Relaxed structures: I41/amd Sn(110) on P4/mmm BaNb4O6(100)

8 cells of Sn(110) on 3 of BaNb4O6(100), with [1-10] along [001]; the film is strained by −0.7% and −1.6% in the plane and +0.9% along its normal. The learned potential PET-MAD placed the film on the substrate, for up to three pairs of terminations. DFT then relaxed up to 6 Å on each side of the interface, with the rest of the substrate held and the rest of the film rigid, and the same atoms of each slab alone.

The interface (Ba9Nb36O54Sn48), relaxed in r2SCAN+rVV10:
147
Lattice="0 8.1947 0 -12.5426 0 0 0 0 38.4" pbc="T T F"
O -10.452 2.006 7.547
O -6.271 2.006 7.547
O -2.09 2.006 7.547
O -8.368 4.096 7.466
O -4.187 4.096 7.466
O -0.006 4.096 7.466
O -10.459 6.192 7.541
O -6.278 6.192 7.541
O -2.097 6.192 7.541
Nb -10.454 4.103 7.602
Nb -6.273 4.103 7.602
Nb -2.092 4.103 7.602
Ba -8.363 8.192 7.644
Ba -4.183 8.192 7.644
Ba -0.002 8.192 7.644
O -10.453 0 9.514
O -6.272 0 9.514
O -2.091 0 9.514
Nb -8.366 4.097 9.521
Nb -4.185 4.097 9.521
Nb -0.004 4.097 9.521
O -8.363 1.991 9.632
O -4.182 1.991 9.632
O -0.001 1.991 9.632
Nb -10.452 2.102 9.555
Nb -6.271 2.102 9.555
Nb -2.09 2.102 9.555
Nb -10.454 6.092 9.559
Nb -6.274 6.092 9.559
Nb -2.093 6.092 9.559
O -8.365 6.208 9.63
O -4.184 6.208 9.63
O -0.004 6.208 9.63
O -10.454 1.988 11.701
O -6.273 1.988 11.701
O -2.092 1.988 11.701
Nb -10.452 4.097 11.734
O -8.365 4.101 11.693
Nb -6.271 4.097 11.734
O -4.184 4.101 11.693
Nb -2.09 4.097 11.734
O -0.003 4.101 11.693
O -10.457 6.206 11.702
O -6.276 6.206 11.702
O -2.095 6.206 11.702
Ba -8.363 8.194 11.712
Ba -4.182 8.194 11.712
Ba -0.002 8.194 11.712
O -6.274 8.194 13.744
O -2.095 8.193 13.74
O -10.454 0.003 13.752
O -8.364 1.993 13.813
O -4.183 1.988 13.814
O -0.002 1.993 13.811
Nb -10.454 2.094 13.768
Nb -6.274 2.094 13.759
Nb -2.092 2.093 13.758
Nb -12.536 4.098 13.771
Nb -8.371 4.098 13.776
Nb -4.184 4.091 13.775
Nb -10.456 6.108 13.778
Nb -6.272 6.102 13.766
Nb -2.096 6.101 13.763
O -8.364 6.204 13.811
O -4.184 6.197 13.802
O -0.004 6.204 13.807
O -2.11 6.173 15.849
O -10.45 2.04 15.865
O -6.277 2.031 15.86
O -2.082 2.028 15.862
O -8.363 4.109 15.907
O -4.185 4.09 15.929
O -0.006 4.103 15.892
O -10.458 6.189 15.888
O -6.252 6.177 15.858
Ba -12.541 8.161 15.858
Ba -8.373 8.159 15.864
Ba -4.182 8.165 15.861
Nb -10.453 4.143 15.957
Nb -6.268 4.119 15.97
Nb -2.107 4.113 15.964
O -6.283 0.015 17.644
O -2.093 0.015 17.631
O -10.462 0.019 17.682
Nb -10.46 1.994 17.896
O -8.365 1.96 17.89
Nb -6.283 1.99 17.873
O -4.183 1.968 17.925
Nb -2.083 1.998 17.878
O -0.002 1.962 17.899
Nb -12.529 4.079 17.938
O -8.348 6.184 17.912
O -4.178 6.171 17.926
O -0.03 6.187 17.887
Nb -8.381 4.07 17.968
Nb -4.183 4.081 18.002
Nb -6.278 6.189 17.976
Nb -2.085 6.188 17.963
Nb -10.461 6.236 18.078
Sn -6.432 4.073 20.017
Sn -1.851 4.12 20.043
Sn -10.468 3.992 20.062
Sn -5.655 7.215 20.727
Sn -11.81 7.321 20.66
Sn -2.481 7.3 20.737
Sn -8.742 7.457 20.656
Sn -4.101 3.006 21.351
Sn -11.544 1.803 21.973
Sn -9.971 5.481 22.608
Sn -1.9 1.285 22.719
Sn -6.923 5.339 22.723
Sn -0.626 5.395 22.681
Sn -3.743 5.519 22.827
Sn -5.69 1.077 22.874
Sn -8.749 1.179 22.922
Sn -12.128 3.347 24.797
Sn -9.082 3.377 24.856
Sn -5.914 3.392 24.87
Sn -2.756 3.355 24.876
Sn -7.473 7.426 24.93
Sn -4.323 7.524 24.912
Sn -1.141 7.493 24.863
Sn -10.633 7.556 24.851
Sn -9.839 1.347 26.936
Sn -6.704 1.347 26.936
Sn -3.568 1.347 26.936
Sn -0.433 1.347 26.936
Sn -11.407 5.444 26.936
Sn -8.272 5.444 26.936
Sn -5.136 5.444 26.936
Sn -2 5.444 26.936
Sn -10.623 3.396 29.075
Sn -7.488 3.396 29.075
Sn -4.352 3.396 29.075
Sn -1.216 3.396 29.075
Sn -12.191 7.493 29.075
Sn -9.056 7.493 29.075
Sn -5.92 7.493 29.075
Sn -2.784 7.493 29.075
Sn -11.397 1.341 31.082
Sn -8.261 1.341 31.082
Sn -5.125 1.341 31.082
Sn -1.99 1.341 31.082
Sn -9.829 5.439 31.082
Sn -6.693 5.439 31.082
Sn -3.558 5.439 31.082
Sn -0.422 5.439 31.082

The strained slab of I41/amd Sn(110) alone (Sn48), relaxed in r2SCAN+rVV10:
48
Lattice="0 8.1947 0 -12.5426 0 0 0 0 24" pbc="T T F"
Sn -10.24 3.169 6.783
Sn -7.105 3.169 6.783
Sn -3.969 3.169 6.783
Sn -0.833 3.169 6.782
Sn -11.808 7.267 6.783
Sn -8.673 7.266 6.782
Sn -5.537 7.267 6.782
Sn -2.401 7.267 6.782
Sn -11.685 1.315 8.718
Sn -8.55 1.315 8.717
Sn -5.414 1.315 8.717
Sn -2.278 1.315 8.718
Sn -10.118 5.412 8.717
Sn -6.982 5.413 8.717
Sn -3.846 5.413 8.717
Sn -0.711 5.413 8.717
Sn -11.998 3.357 10.989
Sn -8.863 3.357 10.989
Sn -5.727 3.357 10.989
Sn -2.591 3.357 10.989
Sn -10.43 7.455 10.989
Sn -7.294 7.454 10.989
Sn -4.159 7.455 10.989
Sn -1.023 7.455 10.989
Sn -10.082 1.441 13.026
Sn -6.947 1.441 13.026
Sn -3.811 1.441 13.026
Sn -0.675 1.441 13.026
Sn -11.65 5.539 13.026
Sn -8.514 5.539 13.026
Sn -5.379 5.539 13.026
Sn -2.243 5.539 13.026
Sn -10.866 3.49 15.165
Sn -7.731 3.49 15.165
Sn -4.595 3.49 15.165
Sn -1.459 3.49 15.165
Sn -12.434 7.588 15.165
Sn -9.298 7.588 15.165
Sn -6.163 7.588 15.165
Sn -3.027 7.588 15.165
Sn -11.639 1.436 17.172
Sn -8.504 1.436 17.172
Sn -5.368 1.436 17.172
Sn -2.232 1.436 17.172
Sn -10.072 5.534 17.172
Sn -6.936 5.534 17.172
Sn -3.8 5.534 17.172
Sn -0.665 5.534 17.172

The interface (Ba9Nb36O54Sn48), relaxed in r2SCAN+rVV10:
147
Lattice="0 8.1947 0 -12.5426 0 0 0 0 38.4" pbc="T T F"
O -8.362 2.093 7.041
O -4.181 2.093 7.041
O 0 2.093 7.041
O -8.365 6.106 7.008
O -4.184 6.106 7.008
O -0.003 6.106 7.008
Nb -8.365 4.104 7.448
Nb -4.184 4.104 7.448
Nb -0.003 4.104 7.448
Nb -10.452 2.087 7.461
Nb -6.271 2.087 7.461
Nb -2.091 2.087 7.461
Nb -10.461 6.11 7.454
Nb -6.28 6.11 7.454
Nb -2.099 6.11 7.454
O -10.458 0.007 7.572
O -6.277 0.007 7.572
O -2.097 0.007 7.572
Nb -10.451 4.103 9.377
Nb -6.27 4.103 9.377
Nb -2.089 4.103 9.377
Ba -8.366 0.001 9.464
Ba -4.185 0.001 9.464
Ba -0.004 0.001 9.464
O -10.452 1.996 9.46
O -6.271 1.996 9.46
O -2.091 1.996 9.46
O -8.361 4.094 9.482
O -4.181 4.094 9.482
O 0 4.094 9.482
O -10.457 6.205 9.454
O -6.276 6.205 9.454
O -2.095 6.205 9.454
O -10.45 0.002 11.592
O -6.269 0.002 11.592
O -2.088 0.002 11.592
O -8.361 1.984 11.559
O -4.18 1.984 11.559
O 0.001 1.984 11.559
Nb -10.45 2.074 11.594
Nb -6.269 2.074 11.594
Nb -2.089 2.074 11.594
Nb -8.365 4.097 11.595
Nb -4.184 4.097 11.595
Nb -0.003 4.097 11.595
Nb -10.451 6.121 11.596
Nb -6.27 6.121 11.596
Nb -2.09 6.121 11.596
O -8.362 6.215 11.561
O -4.181 6.215 11.561
O 0 6.215 11.561
O -10.453 1.989 13.631
O -6.27 1.989 13.632
O -2.092 1.988 13.633
Nb -10.453 4.099 13.634
Nb -6.27 4.099 13.64
Nb -2.092 4.099 13.64
O -10.453 6.209 13.632
O -6.27 6.209 13.633
O -2.093 6.209 13.633
Ba -8.361 0.002 13.689
Ba -4.18 0.001 13.693
Ba 0 0.001 13.689
O -8.362 4.099 13.662
O -4.181 4.098 13.664
O -0.001 4.098 13.662
O -8.361 1.991 15.7
O -4.181 1.993 15.709
O -0.002 1.991 15.7
O -8.361 6.209 15.701
O -4.181 6.206 15.709
O -0.002 6.208 15.701
O -10.451 0.001 15.77
O -6.269 0.002 15.781
O -2.093 0.002 15.784
Nb -10.452 2.086 15.817
Nb -6.271 2.093 15.815
Nb -2.09 2.094 15.816
Nb -8.357 4.1 15.821
Nb -4.18 4.1 15.836
Nb -0.007 4.1 15.824
Nb -10.452 6.114 15.819
Nb -6.271 6.107 15.819
Nb -2.092 6.107 15.82
Ba -8.338 0.009 17.82
Ba -4.183 0.012 17.827
Ba -0.019 0.006 17.814
O -10.454 1.978 17.765
O -6.275 1.996 17.771
O -2.088 1.995 17.775
O -12.53 4.097 17.845
Nb -10.452 4.095 17.809
O -8.375 4.097 17.843
Nb -6.287 4.099 17.829
Nb -2.073 4.095 17.83
O -10.454 6.211 17.764
O -6.274 6.199 17.775
O -2.089 6.197 17.776
O -4.182 4.097 17.853
Sn -10.46 3.971 20.9
Sn -7.282 3.991 20.89
Sn -1.111 3.98 20.913
Sn -4.207 3.924 21.052
Sn -5.845 8.081 21.104
Sn -2.62 8.113 21.114
Sn -12.048 8.113 21.285
Sn -8.979 8.082 21.275
Sn -4.414 1.723 23.031
Sn -7.512 1.85 22.979
Sn -10.676 1.896 23.025
Sn -1.308 1.858 22.998
Sn -9.128 5.745 22.975
Sn -12.253 5.764 22.974
Sn -5.999 5.814 22.957
Sn -2.826 5.837 22.963
Sn -7.084 7.915 25.244
Sn -11.774 3.826 25.271
Sn -8.615 3.823 25.264
Sn -5.487 3.822 25.255
Sn -2.37 3.823 25.257
Sn -10.207 7.909 25.252
Sn -3.923 7.921 25.268
Sn -0.794 7.93 25.263
Sn -12.354 1.715 27.291
Sn -9.219 1.715 27.291
Sn -6.083 1.715 27.291
Sn -2.947 1.715 27.291
Sn -10.786 5.812 27.291
Sn -7.651 5.812 27.291
Sn -4.515 5.812 27.291
Sn -1.379 5.812 27.291
Sn -10.002 3.764 29.43
Sn -6.867 3.764 29.43
Sn -3.731 3.764 29.43
Sn -0.596 3.764 29.43
Sn -11.57 7.861 29.43
Sn -8.435 7.861 29.43
Sn -5.299 7.861 29.43
Sn -2.163 7.861 29.43
Sn -10.776 1.709 31.436
Sn -7.64 1.709 31.436
Sn -4.504 1.709 31.436
Sn -1.369 1.709 31.436
Sn -12.344 5.807 31.436
Sn -9.208 5.807 31.436
Sn -6.072 5.807 31.436
Sn -2.937 5.807 31.436
